Relaxed structures from a DFT study of the midpoint of the slip by 1/2[1-11] on (110) in a random bcc W0.75Re0.25 alloy

They can include metastable forms and reference structures, such as a clean host or a free molecule. Learned potentials proposed many of the starting structures, and made any amorphous part.

The alloy (18 Re and 54 W atoms), relaxed in r2SCAN with the slip held at 50% of its length:
72
Lattice="7.2748 -5.144 0 1.8187 10.2881 0 -1.364 0 13.5222" pbc="T T T"
W 3.15 -1.277 1.225
W 7.717 1.315 1.227
W 5.95 6.444 1.239
W 6.837 -3.883 1.258
W 5.956 -1.265 1.308
W 4.965 1.272 1.299
W 1.384 3.847 1.31
Re 6.768 3.825 1.296
W 4.104 3.856 1.271
W 3.185 6.434 1.258
Re 2.299 9.016 1.319
Re 2.247 1.285 1.354
W 5.002 -2.579 3.482
W 1.371 0.006 3.499
W 4.084 -0.009 3.503
W 6.825 0.009 3.507
Re 0.465 2.567 3.519
Re 3.219 2.589 3.499
W 5.919 2.575 3.5
Re 2.246 5.148 3.479
W 4.988 5.143 3.493
W 7.738 5.151 3.482
W 1.374 7.715 3.479
W 4.096 7.698 3.488
W 6.824 -3.851 5.73
W 3.187 -1.289 5.715
Re 5.925 -1.295 5.695
Re 2.257 1.277 5.699
W 4.982 1.298 5.718
W 7.735 1.278 5.72
W 1.398 3.856 5.715
W 4.092 3.858 5.734
W 6.814 3.861 5.715
Re 3.198 6.432 5.72
W 5.916 6.426 5.714
W 2.273 8.995 5.717
W 4.096 0.009 7.917
W 6.815 -0.004 7.935
W 0.461 2.564 7.94
W 1.375 7.721 7.939
W 4.988 -2.576 7.955
W 1.38 0.008 7.956
Re 3.185 2.588 7.96
Re 5.944 2.552 7.957
W 2.259 5.149 7.962
W 7.732 5.136 7.958
Re 4.989 5.152 7.952
W 4.09 7.72 7.953
Re 3.192 -1.275 10.173
W 5.91 -1.274 10.163
W -0.456 1.291 10.187
W 2.267 1.271 10.174
W 4.997 1.288 10.156
W 1.368 3.86 10.169
W 4.101 3.851 10.153
W 6.814 3.858 10.167
W 3.188 6.44 10.163
W 5.903 6.433 10.176
Re 0.456 6.451 10.169
Re 2.247 8.988 10.172
Re 5.95 2.559 12.32
Re 4.024 7.726 12.324
W 4.955 -2.576 12.409
W 1.386 0.018 12.395
W 4.081 -0.002 12.397
W 6.803 -0.005 12.381
W 0.444 2.566 12.436
W 3.219 2.58 12.382
W 4.993 5.131 12.424
W 7.709 5.103 12.378
W 2.27 5.158 12.361
Re 1.37 7.722 12.424

The alloy (18 Re and 54 W atoms), relaxed in r2SCAN with the slip held at 50% of its length:
72
Lattice="7.2748 -5.144 0 1.8187 10.2881 0 0.4547 -1.286 13.5222" pbc="T T T"
Re 1.83 -1.28 0.99
Re 8.169 3.875 1.041
W 5.455 -3.886 1.072
W 4.543 -1.275 1.094
W 7.285 -1.28 1.107
W 0.925 1.242 1.149
Re 3.618 1.224 1.1
W 6.364 1.283 1.119
W 2.739 3.887 1.136
W 5.44 3.858 1.113
W 1.824 6.476 1.1
W 4.549 6.459 1.083
W 2.295 9.02 3.398
W 6.824 -3.851 3.51
W 3.17 -1.292 3.465
W 5.898 -1.253 3.519
Re 4.992 1.291 3.473
W 7.739 1.269 3.527
W 1.371 3.841 3.538
W 6.82 3.846 3.483
W 3.19 6.377 3.52
W 5.9 6.432 3.499
Re 2.302 1.355 3.578
Re 4.101 3.835 3.576
W 4.996 -2.573 5.723
Re 7.729 -2.574 5.733
W 1.369 0.003 5.703
Re 4.081 0.006 5.7
W 6.8 0.012 5.727
W 3.212 2.567 5.743
W 5.916 2.56 5.741
W 8.64 2.58 5.719
W 2.282 5.134 5.742
Re 5.026 5.131 5.737
W 7.735 5.132 5.708
W 4.089 7.726 5.709
W 6.809 -3.868 7.943
W 3.189 -1.283 7.943
W 5.912 -1.274 7.929
W 2.277 1.278 7.938
Re 7.755 1.268 7.937
W 1.365 3.854 7.945
Re 6.804 3.865 7.946
W 3.196 6.433 7.938
Re 5.002 1.299 7.952
W 4.09 3.867 7.967
W 5.918 6.444 7.957
W 2.271 8.991 7.953
Re 5.017 -2.565 10.163
W 7.731 -2.561 10.174
W 1.364 0.006 10.173
W 4.09 -0.011 10.172
W 6.806 0.003 10.172
W 3.192 2.576 10.184
W 5.915 2.562 10.172
W 8.634 2.57 10.171
W 7.723 5.15 10.193
Re 2.258 5.157 10.165
W 4.998 5.158 10.183
Re 4.082 7.703 10.183
W 6.825 -3.858 12.405
W 3.177 -1.298 12.382
W 5.906 -1.285 12.398
W 2.277 1.277 12.414
W 4.986 1.273 12.435
Re 7.706 1.282 12.386
W 1.367 3.872 12.399
W 4.085 3.874 12.392
W 6.811 3.851 12.389
Re 3.146 6.42 12.421
Re 5.909 6.443 12.393
W 2.284 8.983 12.383

The alloy (18 Re and 54 W atoms), relaxed in r2SCAN with the slip held at 50% of its length:
72
Lattice="7.2748 -5.144 0 1.8187 10.2881 0 -0.4547 1.286 13.5222" pbc="T T T"
W 4.541 -1.276 1.115
W 7.275 -1.278 1.112
W 0.906 1.277 1.091
Re 3.63 1.286 1.102
W 6.368 1.288 1.121
W 5.455 3.838 1.092
W 2.725 3.851 1.119
Re 8.187 3.852 1.119
W 4.542 6.433 1.1
W 7.258 6.429 1.085
W 1.824 6.45 1.092
Re 3.667 9.009 1.122
Re 3.64 5.153 3.246
W 6.354 -2.601 3.311
W 2.72 0.044 3.317
Re 4.555 2.548 3.336
Re 1.833 2.599 3.287
W 7.302 2.566 3.308
W 6.347 5.123 3.311
W 5.443 7.711 3.347
W 1.828 10.303 3.296
W 5.447 0.04 3.356
W 0.914 5.118 3.37
W 2.762 7.695 3.359
W 4.998 -2.567 5.745
W 1.355 -0.039 5.739
Re 3.18 2.533 5.699
W 0.472 2.602 5.695
W 5.9 2.562 5.704
W 5.005 5.139 5.723
W 2.32 5.168 5.715
W 7.727 5.166 5.734
W 1.359 7.705 5.737
W 4.083 0 5.751
Re 6.82 -0.011 5.788
Re 4.106 7.731 5.814
W 2.277 1.294 7.947
W 4.999 1.304 7.945
W 7.731 1.284 7.946
Re 6.835 3.841 7.946
W 1.382 3.851 7.937
Re 4.097 3.865 7.923
W 6.822 -3.862 7.958
W 3.192 -1.279 7.974
W 5.904 -1.295 7.961
W 3.18 6.438 7.957
Re 5.898 6.43 7.967
W 2.272 9.004 7.963
W 4.993 -2.57 10.197
Re 1.357 -0.009 10.168
Re 4.108 0.008 10.165
W 6.823 0.015 10.169
W 0.45 2.572 10.173
W 3.176 2.558 10.17
W 5.901 2.578 10.166
W 2.281 5.145 10.166
W 5.001 5.132 10.165
W 7.724 5.143 10.167
Re 1.357 7.737 10.172
W 4.089 7.728 10.186
W 6.826 -3.885 12.404
Re 3.169 -1.267 12.414
W 5.905 -1.278 12.409
W 2.264 1.264 12.393
W 4.992 1.288 12.411
W 7.733 1.293 12.411
Re 6.803 3.845 12.39
W 1.363 3.853 12.403
W 4.079 3.851 12.408
W 3.184 6.447 12.392
W 5.913 6.421 12.404
Re 2.247 9.004 12.44

The alloy (18 Re and 54 W atoms), relaxed in r2SCAN with the slip held at 50% of its length:
72
Lattice="7.2748 -5.144 0 1.8187 10.2881 0 1.364 0 13.5264" pbc="T T T"
W 4.55 -1.277 1.111
W 7.286 -1.284 1.12
W 0.903 1.267 1.097
Re 3.619 1.285 1.113
W 6.367 1.3 1.124
W 2.729 3.849 1.111
W 5.449 3.851 1.101
Re 8.176 3.855 1.138
W 4.544 6.429 1.11
W 7.263 6.425 1.092
W 1.824 6.453 1.105
Re 3.669 9.005 1.104
W 6.37 -2.589 3.331
W 2.734 0.003 3.326
W 5.443 0.003 3.319
W 8.184 0.014 3.344
Re 1.831 2.572 3.305
Re 3.616 5.141 3.32
W 6.369 5.132 3.34
W 9.104 5.151 3.326
W 2.723 7.722 3.342
W 5.457 7.699 3.324
Re 4.587 2.586 3.35
W 7.277 2.578 3.358
Re 7.281 -1.285 5.463
Re 3.598 1.267 5.451
W 2.737 3.868 5.525
Re 4.567 6.433 5.506
W 3.667 9.005 5.531
W 4.577 -1.288 5.572
W 0.942 1.308 5.558
W 6.343 1.279 5.576
W 5.406 3.839 5.566
W 8.196 3.865 5.628
W 1.825 6.424 5.603
W 7.28 6.42 5.593
W 7.721 -2.585 7.925
W 4.113 0.022 7.934
W 6.818 0.002 7.908
W 3.216 2.56 7.889
W 5.029 5.164 7.944
W 4.064 7.713 7.932
W 4.973 -2.569 8.014
W 1.315 -0.025 7.979
Re 5.951 2.61 8.014
Re 8.671 2.561 8.044
W 2.27 5.131 7.987
Re 7.722 5.146 8.045
W 6.807 -3.846 10.205
Re 3.161 -1.299 10.173
Re 5.928 -1.275 10.161
W 8.638 -1.279 10.17
W 2.27 1.292 10.161
W 4.998 1.267 10.158
W 7.722 1.281 10.186
W 9.555 3.848 10.205
W 4.101 3.864 10.178
W 6.82 3.855 10.191
Re 3.19 6.442 10.172
W 5.895 6.453 10.207
Re 4.983 -2.56 12.4
W 7.724 -2.561 12.403
W 1.375 -0.02 12.408
W 4.084 -0.02 12.39
W 6.808 -0.002 12.42
W 3.184 2.566 12.396
W 5.9 2.557 12.409
Re 8.626 2.559 12.378
W 7.736 5.136 12.412
W 2.272 5.155 12.403
W 4.998 5.159 12.39
Re 4.064 7.721 12.452

The alloy (18 Re and 54 W atoms), relaxed in r2SCAN with the slip held at 50% of its length:
72
Lattice="7.2748 -5.144 0 1.8187 10.2881 0 -1.364 0 13.5245" pbc="T T T"
W 5.441 -3.863 1.088
Re 1.851 -1.282 1.115
W 4.548 -1.277 1.111
W 7.283 -1.284 1.128
W 0.908 1.269 1.096
Re 3.619 1.29 1.128
W 6.372 1.298 1.106
W 5.455 3.847 1.098
W 2.728 3.852 1.11
Re 8.18 3.857 1.111
W 1.818 6.449 1.111
W 4.538 6.426 1.1
W 3.628 -2.582 3.341
W 6.371 -2.579 3.327
W 0.017 0.008 3.328
W 2.728 0.007 3.343
W 5.442 -0.001 3.346
Re 4.583 2.575 3.324
W 7.276 2.576 3.347
Re 3.619 5.134 3.331
W 6.363 5.14 3.333
W 0.917 5.154 3.347
W 2.737 7.719 3.348
Re 1.828 2.573 3.359
Re 7.294 -1.293 5.545
W 6.364 1.278 5.543
W 5.461 -3.857 5.558
W 1.817 -1.285 5.589
W 4.544 -1.3 5.556
W 0.915 1.292 5.574
Re 3.629 1.289 5.555
W 2.753 3.86 5.553
W 5.445 3.864 5.556
W 8.184 3.855 5.577
W 1.825 6.422 5.566
Re 4.551 6.435 5.575
W 5.456 0.009 7.714
Re 7.215 2.526 7.737
Re 4.586 2.591 7.745
Re 6.375 5.155 7.715
W 3.651 -2.558 7.824
W 6.371 -2.568 7.776
W -0.04 -0.034 7.843
W 2.74 0.016 7.785
W 1.848 2.562 7.776
W 3.641 5.144 7.8
W 0.937 5.16 7.798
W 2.716 7.726 7.815
W 5.001 1.291 10.148
W 6.885 3.864 10.083
Re 3.206 -1.279 10.226
W 5.866 -1.269 10.172
W 2.247 1.245 10.204
W -0.444 1.302 10.221
W 4.05 3.836 10.19
W 1.358 3.878 10.186
W 3.168 6.448 10.213
W 5.899 6.416 10.188
Re 0.471 6.455 10.23
Re 2.277 8.993 10.281
W 4.995 -2.562 12.417
W 1.358 -0.019 12.418
W 4.083 0.006 12.429
W 6.818 0.015 12.4
W 0.448 2.575 12.42
W 3.176 2.558 12.404
Re 5.898 2.568 12.372
W 5.017 5.124 12.386
W 7.728 5.112 12.413
W 2.275 5.161 12.423
Re 1.324 7.719 12.425
Re 4.087 7.721 12.422

The alloy (18 Re and 54 W atoms), relaxed in r2SCAN with the slip held at 50% of its length:
72
Lattice="7.2748 -5.144 0 1.8187 10.2881 0 0.4547 -1.286 13.5227" pbc="T T T"
W 5.453 -3.87 1.121
Re 1.833 -1.273 1.092
W 4.547 -1.271 1.114
W 7.281 -1.281 1.138
W 0.925 1.264 1.097
Re 3.62 1.273 1.111
W 6.366 1.3 1.117
W 2.729 3.857 1.135
W 5.444 3.856 1.118
Re 8.184 3.851 1.109
W 1.82 6.448 1.125
W 4.541 6.429 1.109
W 7.291 -5.138 3.328
W 3.622 -2.576 3.329
W 6.37 -2.58 3.332
W 2.739 0.014 3.347
W 5.445 0.003 3.347
Re 1.828 2.568 3.34
Re 4.589 2.576 3.324
W 7.278 2.573 3.34
Re 3.613 5.135 3.34
W 6.358 5.138 3.333
W 2.737 7.718 3.331
W 8.187 0.004 3.353
Re 3.617 1.284 5.547
W 5.45 -3.86 5.563
W 1.822 -1.288 5.571
W 4.553 -1.293 5.572
Re 7.287 -1.295 5.557
W 0.915 1.296 5.574
W 6.354 1.297 5.564
W 2.762 3.856 5.569
W 5.454 3.85 5.582
W 8.183 3.861 5.576
W 1.825 6.423 5.574
Re 4.559 6.426 5.587
W 7.256 -5.146 7.787
W 3.637 -2.575 7.811
W 6.359 -2.582 7.785
W 2.743 0.009 7.776
W 5.466 0.013 7.758
W 8.177 0.001 7.783
Re 7.302 2.549 7.8
W 1.827 2.567 7.784
Re 4.556 2.58 7.803
W 3.64 5.157 7.81
Re 6.342 5.164 7.807
W 2.739 7.706 7.81
Re 1.803 -1.276 9.949
Re 4.564 -1.248 9.939
W 7.264 -1.297 9.989
W 3.647 1.248 10.015
W 0.92 1.276 10.014
W 6.386 1.282 10.024
W 5.447 3.83 9.969
W 2.722 3.869 9.996
W 8.182 3.882 9.992
Re 1.82 6.425 10.016
W 5.432 -3.852 10.059
W 4.528 6.464 10.124
W 3.178 -1.323 12.319
W 6.819 -3.877 12.433
W 5.894 -1.302 12.418
W 2.28 1.309 12.442
W 4.988 1.293 12.439
Re 7.702 1.305 12.417
W 6.832 3.836 12.394
W 1.345 3.869 12.428
W 4.1 3.9 12.404
W 2.288 8.989 12.405
Re 3.148 6.379 12.453
Re 5.905 6.455 12.512

The alloy (18 Re and 54 W atoms), relaxed in r2SCAN with the slip held at 50% of its length:
72
Lattice="7.2748 -5.144 0 1.8187 10.2881 0 -1.364 0 13.5203" pbc="T T T"
Re 7.755 1.299 1.249
W 4.132 3.885 1.222
W 3.127 6.428 1.244
W 5.949 6.485 1.238
W 6.814 -3.872 1.299
W 3.172 -1.282 1.295
W 5.941 -1.25 1.313
W 2.331 1.279 1.282
Re 4.986 1.268 1.327
W 1.353 3.824 1.304
Re 6.767 3.82 1.279
W 2.265 9.011 1.287
Re 5.019 -2.596 3.5
Re 1.345 -0.006 3.509
Re 4.106 0.001 3.514
W 6.812 0.001 3.503
W 0.459 2.56 3.505
W 3.193 2.559 3.501
W 5.913 2.572 3.471
W 5.007 5.144 3.489
W 7.71 5.144 3.489
W 2.277 5.153 3.483
W 1.349 7.714 3.496
W 4.111 7.718 3.485
Re 6.83 -3.879 5.722
W 3.175 -1.283 5.708
W 5.895 -1.294 5.708
W 2.282 1.281 5.717
W 5.008 1.293 5.731
W 7.718 1.285 5.711
W 1.359 3.845 5.72
W 4.1 3.858 5.717
Re 6.838 3.858 5.73
W 3.181 6.43 5.718
Re 5.891 6.436 5.714
W 2.277 8.996 5.705
W 5.008 -2.576 7.938
Re 1.335 -0.009 7.939
Re 4.106 -0.001 7.92
W 0.45 2.574 7.942
W 7.719 5.144 7.936
Re 1.37 7.722 7.94
W 4.107 7.731 7.925
W 6.816 0.012 7.969
W 3.181 2.552 7.966
W 5.917 2.568 7.971
W 4.997 5.135 7.957
W 2.268 5.158 7.954
Re 3.194 6.447 10.141
W 2.264 8.986 10.147
W 3.173 -1.279 10.151
W 5.904 -1.262 10.169
W -0.457 1.291 10.163
W 2.279 1.271 10.163
Re 4.983 1.275 10.22
W 6.816 3.843 10.173
W 1.373 3.87 10.177
W 4.098 3.851 10.186
Re 0.448 6.432 10.199
W 5.904 6.439 10.16
Re 2.286 5.166 12.314
Re 4.095 7.721 12.347
W 4.965 -2.568 12.414
W 1.34 -0.021 12.387
W 4.091 0.007 12.409
W 6.82 0.012 12.427
W 0.464 2.591 12.382
W 3.172 2.555 12.417
Re 5.962 2.596 12.371
W 4.971 5.122 12.414
W 7.728 5.145 12.373
W 1.398 7.722 12.377

The alloy (18 Re and 54 W atoms), relaxed in r2SCAN with the slip held at 50% of its length:
72
Lattice="7.2748 -5.144 0 1.8187 10.2881 0 0.4547 -1.286 13.5276" pbc="T T T"
Re 6.389 1.303 1.013
W 5.464 3.845 1.043
Re 8.165 3.83 1.046
Re 1.844 6.435 0.986
W 5.477 -3.885 1.135
W 1.807 -1.307 1.133
W 7.265 -1.219 1.134
W 0.893 1.265 1.146
W 3.642 1.311 1.073
W 2.719 3.888 1.089
W 4.559 6.396 1.075
W 4.548 -1.255 1.194
W 7.728 1.251 3.404
W 5.022 1.241 3.458
W 2.281 1.268 3.521
W 1.352 3.814 3.523
W 4.114 3.847 3.482
W 6.84 3.893 3.483
W 3.164 6.436 3.459
W 5.917 6.48 3.502
W 2.252 9.037 3.487
Re 6.838 -3.848 3.601
Re 3.161 -1.281 3.589
Re 5.906 -1.317 3.589
W 7.728 -2.584 5.747
Re 1.366 -0.019 5.742
W 4.102 -0.008 5.732
W 6.839 0.016 5.715
W 3.19 2.556 5.731
W 5.928 2.559 5.7
Re 8.654 2.573 5.712
W 2.262 5.146 5.707
Re 7.698 5.146 5.713
W 4.993 5.153 5.72
W 4.072 7.707 5.712
W 4.997 -2.564 5.752
W 6.826 -3.865 7.946
Re 3.148 -1.293 7.928
Re 5.922 -1.29 7.92
W 2.276 1.288 7.947
W 6.816 3.847 7.943
Re 3.185 6.442 7.93
W 5.918 6.434 7.94
W 2.257 9.002 7.939
W 5.004 1.27 7.958
W 7.735 1.28 7.962
W 1.365 3.879 7.962
W 4.094 3.871 7.952
Re 5.009 5.161 10.146
W 4.992 -2.567 10.16
W 7.72 -2.562 10.17
W 1.365 -0.001 10.179
W 4.09 -0.011 10.173
Re 6.799 -0.005 10.184
W 3.186 2.583 10.179
W 5.911 2.574 10.189
W 8.644 2.567 10.165
Re 2.272 5.138 10.222
W 7.724 5.154 10.191
W 4.091 7.702 10.18
W 6.812 -3.847 12.433
W 3.185 -1.293 12.422
W 5.899 -1.293 12.402
W 2.261 1.303 12.403
W 5.004 1.287 12.382
Re 7.746 1.287 12.374
W 1.347 3.869 12.389
Re 4.09 3.873 12.38
W 6.821 3.864 12.385
W 3.202 6.429 12.387
Re 5.918 6.431 12.438
W 2.281 8.992 12.415

The alloy (18 Re and 54 W atoms), relaxed in r2SCAN with the slip held at 50% of its length:
72
Lattice="7.2748 -5.144 0 1.8187 10.2881 0 -0.4547 1.286 13.5231" pbc="T T T"
W 4.548 -1.279 1.119
W 7.282 -1.283 1.108
W 0.892 1.289 1.123
W 3.637 1.286 1.109
Re 6.371 1.29 1.088
W 2.734 3.854 1.099
W 5.466 3.854 1.08
Re 8.181 3.877 1.117
Re 1.837 6.423 1.073
W 4.56 6.44 1.116
W 7.274 6.439 1.128
W 3.629 8.993 1.105
Re 6.368 -2.545 3.321
Re 2.704 -0.009 3.26
Re 5.48 0.003 3.275
W 4.566 2.518 3.329
W 7.274 2.538 3.27
W 0.921 5.148 3.283
W 3.65 5.137 3.311
W 6.362 5.136 3.349
W 2.718 7.721 3.316
W 1.814 2.562 3.391
W 5.473 7.75 3.378
W 1.788 10.294 3.376
W 4.108 -0.03 5.641
W 1.374 0.016 5.704
W 6.817 -0.016 5.694
Re 0.439 2.498 5.748
W 5.929 2.606 5.734
W 2.253 5.121 5.723
W 1.347 7.745 5.715
Re 4.992 -2.538 5.754
W 3.2 2.598 5.768
Re 7.733 5.119 5.828
W 5.021 5.159 5.756
W 4.067 7.692 5.766
W 6.819 -3.859 7.947
W 3.191 -1.265 7.926
W 5.915 -1.282 7.932
Re 2.259 1.266 7.933
Re 5.015 1.272 7.907
W 1.351 3.858 7.946
W 7.73 1.303 7.956
W 4.087 3.846 7.971
W 6.82 3.85 7.985
W 3.171 6.439 7.972
W 5.908 6.43 7.963
Re 2.281 9.007 7.955
Re 4.101 7.732 10.127
W 5.001 -2.561 10.168
W 1.361 -0.015 10.177
W 4.081 0.004 10.154
W 6.816 0.018 10.169
W 0.456 2.57 10.17
W 3.181 2.561 10.162
Re 5.886 2.566 10.174
W 4.997 5.147 10.205
W 7.729 5.131 10.177
W 2.28 5.158 10.183
Re 1.364 7.71 10.219
W 6.818 -3.86 12.412
Re 3.181 -1.296 12.413
W 5.904 -1.28 12.412
W 2.273 1.286 12.416
W 4.998 1.286 12.401
W 7.713 1.298 12.401
W 1.368 3.867 12.406
W 4.107 3.856 12.4
Re 6.846 3.856 12.404
Re 3.175 6.449 12.422
W 5.906 6.437 12.401
W 2.279 9.005 12.402

The alloy (18 Re and 54 W atoms), relaxed in r2SCAN with the slip held at 50% of its length:
72
Lattice="7.2748 -5.144 0 1.8187 10.2881 0 1.364 0 13.523" pbc="T T T"
W 4.558 -1.273 1.143
W 7.272 -1.271 1.119
W 0.905 1.283 1.116
W 3.647 1.273 1.127
Re 6.36 1.299 1.098
W 2.732 3.861 1.109
W 5.458 3.855 1.085
Re 8.179 3.867 1.114
Re 1.838 6.425 1.096
W 4.556 6.443 1.112
W 7.272 6.431 1.11
W 3.633 8.992 1.114
Re 6.373 -2.588 3.332
Re 2.706 -0.003 3.336
W 8.162 -0.001 3.322
W 1.816 2.572 3.335
W 4.559 2.551 3.334
W 7.283 2.562 3.31
W 3.648 5.147 3.325
W 6.373 5.134 3.325
W 9.088 5.14 3.337
W 2.733 7.706 3.328
W 5.461 7.726 3.346
Re 5.466 0.018 3.39
W 4.544 -1.26 5.507
Re 0.907 1.279 5.47
W 2.73 3.849 5.545
Re 8.209 3.873 5.496
W 1.807 6.415 5.534
Re 7.231 6.435 5.535
W 7.279 -1.305 5.571
W 3.597 1.272 5.595
W 6.388 1.297 5.578
W 5.496 3.852 5.571
W 4.597 6.433 5.598
W 3.587 8.975 5.582
W 5.011 -2.56 7.896
W 7.734 -2.567 7.925
W 1.412 0.008 7.925
W 8.659 2.582 7.948
W 7.708 5.11 7.911
Re 4.081 -0.023 7.982
Re 6.83 0.01 7.994
W 5.885 2.547 8.001
W 3.204 2.598 7.992
W 4.974 5.142 8.012
W 2.234 5.164 7.969
Re 4.091 7.711 8.025
Re 5.929 6.448 10.14
W 6.811 -3.853 10.158
W 3.189 -1.307 10.179
W 5.91 -1.294 10.163
W 8.638 -1.272 10.19
W 2.27 1.285 10.176
W 4.997 1.269 10.191
Re 7.71 1.292 10.18
W 4.092 3.883 10.202
W 6.823 3.852 10.196
W 9.54 3.857 10.163
Re 3.169 6.43 10.219
Re 5 -2.572 12.415
W 7.723 -2.568 12.4
W 1.36 -0.01 12.396
W 4.096 -0.002 12.413
W 6.82 0.002 12.403
W 3.189 2.578 12.411
W 5.926 2.573 12.402
Re 8.671 2.567 12.401
W 2.253 5.155 12.412
Re 4.991 5.167 12.41
W 7.721 5.153 12.381
W 4.094 7.716 12.395

The alloy (18 Re and 54 W atoms), relaxed in r2SCAN with the slip held at 50% of its length:
72
Lattice="7.2748 -5.144 0 1.8187 10.2881 0 -1.364 0 13.5264" pbc="T T T"
W 5.452 -3.851 1.097
W 1.824 -1.294 1.107
W 4.557 -1.267 1.135
W 7.267 -1.276 1.126
W 0.903 1.281 1.116
W 3.646 1.272 1.118
Re 6.361 1.297 1.096
W 2.723 3.853 1.103
W 5.459 3.858 1.084
Re 8.184 3.87 1.117
Re 1.842 6.42 1.078
W 4.555 6.444 1.12
W 3.656 -2.568 3.341
Re 6.385 -2.596 3.342
W -0.011 -0.004 3.344
Re 2.7 0.003 3.339
W 1.828 2.575 3.345
W 4.557 2.56 3.332
W 7.279 2.557 3.316
W 0.892 5.143 3.326
W 3.64 5.15 3.336
W 6.38 5.132 3.347
W 2.712 7.713 3.338
Re 5.465 0.011 3.382
W 1.824 -1.295 5.547
W 4.546 -1.279 5.542
Re 0.904 1.273 5.523
Re 5.43 -3.852 5.58
W 7.265 -1.294 5.553
W 3.642 1.286 5.566
W 6.375 1.301 5.584
W 5.465 3.846 5.573
W 2.725 3.85 5.568
Re 8.199 3.861 5.562
W 1.808 6.417 5.583
W 4.552 6.423 5.554
W 6.367 -2.583 7.736
Re 2.673 -0.024 7.682
Re 5.48 -0.012 7.731
Re 2.721 7.736 7.7
W 3.636 -2.532 7.782
W 0.031 -0.002 7.765
W 4.533 2.529 7.848
W 1.823 2.572 7.769
W 7.282 2.565 7.843
W 6.372 5.138 7.771
W 0.877 5.153 7.849
W 3.657 5.18 7.834
W 5.919 -1.253 10.145
W 2.299 1.277 10.138
W 3.207 -1.263 10.18
W -0.465 1.284 10.165
Re 4.993 1.29 10.209
W 6.818 3.844 10.199
W 1.362 3.875 10.221
Re 3.178 6.434 10.162
W 5.871 6.43 10.178
W 2.243 8.961 10.164
W 4.085 3.857 10.253
Re 0.47 6.427 10.327
W 4.998 -2.561 12.412
W 1.367 0 12.403
W 4.095 -0.003 12.402
W 6.802 0.005 12.417
W 0.459 2.576 12.415
W 3.193 2.561 12.413
Re 5.935 2.562 12.42
W 7.725 5.143 12.413
Re 2.275 5.166 12.432
W 4.997 5.155 12.412
W 1.37 7.726 12.415
Re 4.076 7.718 12.4

The alloy (18 Re and 54 W atoms), relaxed in r2SCAN with the slip held at 50% of its length:
72
Lattice="7.2748 -5.144 0 1.8187 10.2881 0 0.4547 -1.286 13.5218" pbc="T T T"
W 5.458 -3.859 1.13
W 1.814 -1.303 1.115
W 4.557 -1.273 1.137
W 7.268 -1.269 1.141
W 0.909 1.282 1.125
W 3.644 1.276 1.126
Re 6.354 1.304 1.073
W 2.726 3.854 1.12
W 5.468 3.853 1.113
Re 8.196 3.852 1.097
Re 1.832 6.439 1.093
W 4.547 6.45 1.115
W 3.657 -2.565 3.349
Re 6.389 -2.597 3.333
Re 2.7 -0.002 3.328
W 8.172 0.005 3.319
W 4.56 2.553 3.324
W 7.278 2.56 3.322
W 3.638 5.149 3.335
W 6.375 5.134 3.342
W 2.718 7.721 3.331
W 7.261 -5.144 3.35
Re 5.465 0.007 3.381
W 1.82 2.567 3.354
W 4.547 -1.274 5.542
Re 5.431 -3.854 5.598
W 1.818 -1.295 5.56
W 7.257 -1.297 5.566
Re 0.914 1.269 5.554
W 3.648 1.277 5.579
W 6.382 1.302 5.572
W 2.722 3.845 5.56
W 5.458 3.854 5.577
Re 8.21 3.86 5.574
W 1.807 6.415 5.578
W 4.541 6.434 5.573
W 7.264 -5.143 7.795
W 3.653 -2.557 7.772
W 6.372 -2.578 7.767
Re 2.689 -0.011 7.752
Re 5.478 0.001 7.788
W 8.182 0.01 7.807
W 1.815 2.58 7.788
W 4.54 2.561 7.8
W 7.277 2.563 7.818
W 3.644 5.15 7.824
W 6.364 5.136 7.788
Re 2.726 7.721 7.78
Re 4.573 6.515 9.924
W 5.432 -3.873 10.046
W 1.818 -1.322 10.009
W 4.554 -1.262 9.951
W 7.255 -1.293 10.01
W 3.614 1.239 9.968
W 0.914 1.299 9.997
Re 6.352 1.362 10.038
W 8.201 3.863 9.994
Re 1.812 6.354 10.041
W 5.449 3.814 10.079
W 2.737 3.894 10.071
W 3.188 6.431 12.272
W 6.826 -3.841 12.435
W 3.195 -1.287 12.417
W 5.888 -1.31 12.418
W 2.281 1.309 12.419
W 5.016 1.315 12.369
Re 7.729 1.287 12.437
W 1.35 3.884 12.429
W 6.828 3.881 12.425
Re 5.895 6.376 12.446
W 2.287 9 12.44
Re 4.083 3.859 12.525

The alloy (18 Re and 54 W atoms), relaxed in r2SCAN with the slip held at 50% of its length:
72
Lattice="7.2748 -5.144 0 1.8187 10.2881 0 -1.364 0 13.5242" pbc="T T T"
W 3.193 6.443 1.181
W 2.26 8.984 1.236
W 6.864 -3.878 1.265
W 3.214 -1.255 1.314
W 5.905 -1.295 1.307
Re 2.267 1.27 1.316
Re 5.008 1.292 1.326
W 7.666 1.273 1.276
W 4.119 3.847 1.261
W 1.363 3.866 1.255
Re 6.834 3.864 1.305
W 5.91 6.433 1.3
Re 5.02 -2.581 3.487
W 1.365 -0.001 3.493
W 4.094 0.008 3.509
W 6.818 -0.001 3.498
W 0.453 2.569 3.499
W 3.179 2.59 3.492
Re 5.895 2.581 3.521
W 2.286 5.148 3.479
W 7.72 5.137 3.507
W 4.995 5.154 3.483
W 1.37 7.709 3.476
Re 4.086 7.714 3.491
W 6.811 -3.851 5.718
W 3.176 -1.31 5.704
W 5.9 -1.291 5.724
W 2.278 1.298 5.713
W 4.991 1.281 5.725
W 7.728 1.287 5.711
Re 1.344 3.858 5.691
Re 4.105 3.874 5.72
W 6.824 3.86 5.727
W 3.157 6.415 5.717
Re 5.885 6.42 5.73
W 2.279 8.993 5.717
W 1.364 -0.003 7.935
W 6.832 -0.001 7.938
W 0.466 2.576 7.95
W 3.171 2.58 7.95
W 5.903 2.57 7.948
Re 2.302 5.136 7.931
W 7.734 5.143 7.948
Re 4.096 7.708 7.936
W 4.997 -2.569 7.952
W 4.078 -0.009 7.96
W 4.991 5.15 7.967
Re 1.357 7.715 7.952
W 0.479 6.44 10.148
W 3.166 -1.29 10.183
W 5.925 -1.27 10.18
W -0.447 1.296 10.171
Re 2.274 1.279 10.191
W 5.005 1.278 10.171
W 1.374 3.871 10.175
W 4.085 3.855 10.174
W 6.823 3.854 10.16
W 5.897 6.44 10.165
Re 3.167 6.452 10.188
Re 2.301 9.033 10.151
Re 1.354 7.699 12.304
W 4.999 -2.558 12.394
W 1.342 -0.022 12.412
W 4.121 0.011 12.427
Re 6.852 0.026 12.355
W 3.181 2.545 12.397
W 0.457 2.564 12.41
W 5.949 2.596 12.407
Re 2.281 5.115 12.353
W 4.957 5.14 12.396
W 7.729 5.138 12.351
W 4.064 7.712 12.418
